Relaxed structures from a DFT study of the aqueous cleavage of the Si-Si bond of SiF3-Si(SiH3)3 (a cluster model of silicon) by water; 3 further explicit waters

They can include metastable forms and fragments. Learned potentials proposed many of the starting structures.

The reactants' complex (3 F, 17 H, 4 O and 5 Si atoms, singlet), relaxed in B3LYP-D4 in a continuum of water:
29
pbc="F F F"
F -1.641 0.887 -0.74
Si -0.779 -0.286 -1.416
F -1.512 -1.675 -1.08
F -1.153 -0.096 -2.982
Si 1.53 -0.242 -1.22
Si 2.34 0.168 -3.388
Si 2.175 1.464 0.258
Si 2.207 -2.368 -0.493
O -0.993 1.841 2.505
O -3.689 1.334 2.323
O -0.491 -0.544 1.307
O -3.113 -1.291 1.746
H 1.89 -0.9 -4.317
H 3.826 0.191 -3.363
H 1.847 1.479 -3.884
H 1.184 2.569 0.225
H 2.286 0.944 1.643
H 3.498 1.99 -0.169
H 1.658 -3.412 -1.396
H 3.69 -2.438 -0.513
H 1.726 -2.616 0.891
H -0.745 2.585 1.936
H -0.575 0.33 1.77
H -4.119 1.756 1.564
H -3.59 0.383 2.068
H -2.157 -1.136 1.552
H 0.159 -1.052 1.815
H -1.979 1.776 2.434
H -3.482 -1.641 0.921

The products' complex (3 F, 17 H, 4 O and 5 Si atoms, singlet), relaxed in B3LYP-D4 in a continuum of water:
29
pbc="F F F"
F 2.302 3.253 2.185
Si 1.245 2.106 1.697
F 0.656 3.125 0.505
F 1.931 1 2.772
Si -1.493 -0.491 -0.597
Si -1.275 -1.402 1.552
Si -0.155 -1.688 -2.107
Si -3.733 -0.674 -1.275
O 1.754 1.047 0.428
O -0.25 2.011 2.399
O 2.889 -1.202 0.779
O 1.574 1.489 -2.07
H -2.137 -0.688 2.53
H -1.703 -2.826 1.509
H 0.13 -1.354 2.032
H -0.675 -3.078 -2.212
H 1.261 -1.757 -1.664
H -0.199 -1.072 -3.459
H -3.921 -0.124 -2.644
H -4.141 -2.103 -1.285
H -4.632 0.063 -0.347
H -0.289 1.454 3.19
H 1.653 1.264 -0.573
H 2.866 -1.696 -0.057
H 2.213 0.138 0.59
H 2.358 -1.735 1.395
H -1.107 0.945 -0.597
H 0.692 1.806 -2.326
H 2.184 2.189 -2.352

An intermediate (3 F, 17 H, 4 O and 5 Si atoms, singlet), relaxed in B3LYP-D4 in a continuum of water:
29
pbc="F F F"
F 1.342 -2.408 -2.273
Si 0.4 -1.492 -1.285
F -0.88 -1.563 -2.432
F 1.694 -1.478 -0.12
Si 0.43 0.854 -1.373
Si -0.463 1.654 -3.384
Si 2.582 1.714 -1.032
Si -0.924 1.659 0.365
O 1.688 -0.686 2.466
O -2.586 -0.715 3.083
O -0.485 -2.04 2.38
O -0.524 -2.368 -0.168
H 0.21 1.03 -4.556
H -0.292 3.129 -3.496
H -1.918 1.358 -3.477
H 3.558 1.098 -1.97
H 2.613 3.187 -1.247
H 3.044 1.446 0.356
H -0.272 1.456 1.686
H -2.233 0.951 0.39
H -1.194 3.114 0.207
H 1.85 -0.83 1.508
H 1.534 0.268 2.556
H -2.998 -0.272 2.322
H -3.278 -1.295 3.441
H -0.526 -2.199 1.369
H -1.315 -1.511 2.651
H 0.349 -1.457 2.526
H -1.409 -2.604 -0.49

An intermediate (3 F, 17 H, 4 O and 5 Si atoms, singlet), relaxed in B3LYP-D4 in a continuum of water:
29
pbc="F F F"
F 2.212 1.351 -2.29
Si 1.857 2.096 -0.937
F 2.476 3.55 -1.023
F 2.657 1.325 0.203
Si -0.84 -0.826 -0.681
Si -1.111 -0.936 -3.006
Si -2.547 -2.277 0.006
Si 1.012 -2.245 -0.437
O -0.551 3.229 1.875
O -0.58 0.716 2.264
O 1.82 0.037 2.791
O 0.293 2.208 -0.65
H -2.347 -0.228 -3.458
H 0.022 -0.279 -3.724
H -1.206 -2.316 -3.573
H -2.578 -3.604 -0.683
H -3.901 -1.681 -0.205
H -2.457 -2.58 1.466
H 2.255 -1.623 -0.986
H 1.305 -2.519 1.004
H 0.914 -3.588 -1.088
H -0.365 3.207 0.915
H -1.412 3.668 1.966
H -0.601 1.749 2.167
H 0.39 0.437 2.5
H -0.748 0.355 1.34
H 1.9 -0.931 2.745
H 2.357 0.367 2.051
H -0.228 1.337 -0.552

An intermediate (3 F, 17 H, 4 O and 5 Si atoms, singlet), relaxed in B3LYP-D4 in a continuum of water:
29
pbc="F F F"
F -2.415 -0.371 0.797
Si -0.912 -0.708 1.525
F 0.58 -0.876 2.336
F -1.678 -1.448 2.773
Si -0.098 -1.802 -0.376
Si 1.217 -0.2 -1.477
Si 1.28 -3.609 0.19
Si -1.824 -2.466 -1.81
O -0.711 1.014 1.702
O 0.733 3.725 -0.357
O -1.787 2.764 0.224
O 1.521 2.198 1.802
H 0.398 0.99 -1.832
H 1.807 -0.744 -2.729
H 2.328 0.251 -0.597
H 0.566 -4.561 1.082
H 2.503 -3.14 0.895
H 1.705 -4.352 -1.027
H -2.543 -1.281 -2.35
H -2.81 -3.321 -1.095
H -1.295 -3.245 -2.962
H -1.25 1.671 1.106
H 0.236 1.424 1.824
H 1.079 3.414 -1.21
H 0.896 4.682 -0.349
H -2.21 2.401 -0.569
H -0.952 3.188 -0.092
H 1.379 2.786 1.021
H 2.257 1.615 1.555

A reactant or product on its own (3 F, 9 H and 5 Si atoms, singlet), relaxed in B3LYP-D4 in a continuum of water:
17
pbc="F F F"
F 0.312 1.531 -2.789
Si 0.456 0.065 -2.152
F 1.95 -0.392 -2.521
F -0.487 -0.865 -3.059
Si -0.025 -0.011 0.111
Si -2.262 0.673 0.336
Si 1.475 1.482 1.132
Si 0.302 -2.23 0.813
H -2.435 2.026 -0.248
H -3.152 -0.288 -0.362
H -2.603 0.707 1.78
H 2.87 1.041 0.877
H 1.276 2.846 0.581
H 1.217 1.493 2.594
H 1.708 -2.636 0.563
H 0.015 -2.308 2.268
H -0.617 -3.132 0.076
